Relaxed surfaces of LuBi3O6 (P31c)

Miller indices refer to the conventional cell with roughly a = 7.6 Å, c = 6.1 Å. A slab's termination, or an adsorbate's site, needn't be the most stable one. Unless it was free, the lattice is the bulk crystal's, which may come from another functional.

A (21-30) slab (30 Bi, 10 Lu and 60 O atoms), relaxed in r2SCAN with the first 37 atoms held:
100
Lattice="6.1607 0 0 0 19.8944 0 0 0 27.1133" pbc="T T F"
O 0.136 6.448 11.491
Lu 0.85 18.473 11.484
O 5.176 10.737 11.601
Bi 0.75 8.463 11.72
Bi 3.831 16.438 11.67
O 5.176 3.767 12.109
Bi 3.831 6.54 12.09
O 0.136 15.966 12.05
Bi 0.75 11.906 12.543
Bi 0.75 2.367 12.651
O 3.216 12.485 12.72
O 2.096 4.385 12.823
O 3.216 1.924 13.064
Lu 3.93 9.947 13.125
O 5.176 8.233 13.203
O 2.096 18.151 13.17
Bi 3.831 19.652 13.153
O 0.136 0.323 13.372
O 2.096 7.305 13.382
O 3.216 15.433 13.591
Lu 0.85 5.684 13.945
O 0.136 13.553 13.952
Bi 3.831 3.649 14.132
O 5.176 17.842 14.062
Bi 0.75 15.568 14.181
O 0.136 3.177 14.511
O 5.176 10.872 14.571
Bi 3.831 13.645 14.551
Bi 0.75 19.011 15.004
Bi 0.75 9.472 15.113
O 3.216 19.59 15.181
O 2.096 11.49 15.285
O 3.216 9.029 15.525
O 2.096 5.362 15.631
Bi 3.831 6.863 15.615
Lu 3.93 17.052 15.586
O 5.176 15.338 15.664
O 2.555 15.88 7.434
Bi 0.641 8.412 7.682
Bi 1.32 17.48 7.749
O 1.842 10.175 7.814
Lu 4.138 14.718 8.081
Bi 3.663 5.48 8.192
O 5.407 6.514 8.224
O 5.919 13.45 8.338
O 5.747 16.397 8.257
O 2.431 7.498 8.369
O 6.138 19.673 8.378
O 2.855 13.14 8.722
Lu 1.208 11.961 8.867
Bi 1.505 1.324 9.001
Bi 4.288 19.155 9.022
O 4.999 3.904 9.118
Bi 3.508 9.319 9.229
O 0.052 8.867 9.607
O 3.721 1.219 9.694
Bi 0.524 5.155 9.726
Bi 0.544 15.045 9.907
O 1.862 17.525 9.853
O 1.575 3.189 10.074
O 4.459 14.981 10.212
O 3.206 5.442 10.256
O 2.489 10.854 10.447
Lu 3.692 3.18 10.713
Bi 4.011 12.465 10.704
O 1.239 0.517 10.836
O 0.597 12.971 10.816
O 4.902 18.372 10.875
O 3.222 8.352 11.134
O 0.001 7.548 15.955
O 1.894 14.551 16.175
O 3.16 2.729 16.254
O 5.42 5.062 16.359
Lu 0.73 12.681 16.537
Bi 0.848 3.061 16.576
O 0.762 0.845 16.659
Bi 3.709 10.732 16.737
O 4.658 12.806 16.81
Bi 4.282 0.921 16.882
O 0.299 10.387 17.035
O 2.203 17.543 16.968
O 5.227 18.101 17.12
Lu 4.078 4.355 17.749
Bi 0.558 6.481 17.721
O 3.295 6.638 17.68
Bi 1.439 15.621 17.947
O 5.254 2.651 17.989
Lu 1.289 19.179 18.036
O 2.232 11.941 18.095
O 0.253 13.775 18.519
O 3.484 15.338 18.54
O 3.254 19.859 18.598
O 2.752 9.184 18.728
O 5.833 8.228 18.818
Bi 4.335 13.441 18.789
Bi 1.08 10.327 19
Bi 4.426 18.02 19.062
O 5.146 5.557 19.162
Bi 4.033 7.462 19.512
O 0.09 18.747 19.65

A (10-10) slab (12 Bi, 4 Lu and 24 O atoms), relaxed in r2SCAN with the first 16 atoms held:
40
Lattice="6.1607 0 0 0 7.5194 0 0 0 28.3079" pbc="T T F"
Bi 0.75 1.66 11.877
O 3.216 2.266 11.855
Bi 0.75 5.657 12.226
O 0.136 3.678 12.67
Lu 3.93 0 13.069
Bi 3.831 3.961 13.206
O 5.176 5.925 13.704
O 5.176 1.347 14.132
O 2.096 5.107 14.176
O 2.096 2.165 14.604
Bi 0.75 0.202 15.102
Lu 0.85 3.76 15.239
O 3.216 7.437 15.637
Bi 3.831 1.898 16.081
Bi 3.831 5.42 16.431
O 0.136 6.025 16.453
O 5.188 6.003 7.99
O 1.748 6.144 8.125
Bi 0.508 4.416 8.264
O 2.904 3.72 9.113
Lu 0.264 7.349 9.311
Bi 3.455 5.758 9.461
Bi 3.72 1.856 9.852
O 6.097 2.136 9.855
O 0.207 5.24 10.171
O 2.026 0.313 10.426
O 5.212 0.101 11.283
O 3.174 5.359 11.775
O 0.094 1.599 16.533
O 2.131 3.861 17.025
O 5.107 4.073 17.882
O 3.288 1.481 18.137
Bi 0.639 5.616 18.456
O 3.017 5.896 18.453
Bi 0.374 1.998 18.847
Lu 3.345 3.589 18.997
O 5.985 7.48 19.195
Bi 3.588 0.657 20.044
O 4.829 2.384 20.183
O 2.107 2.243 20.318
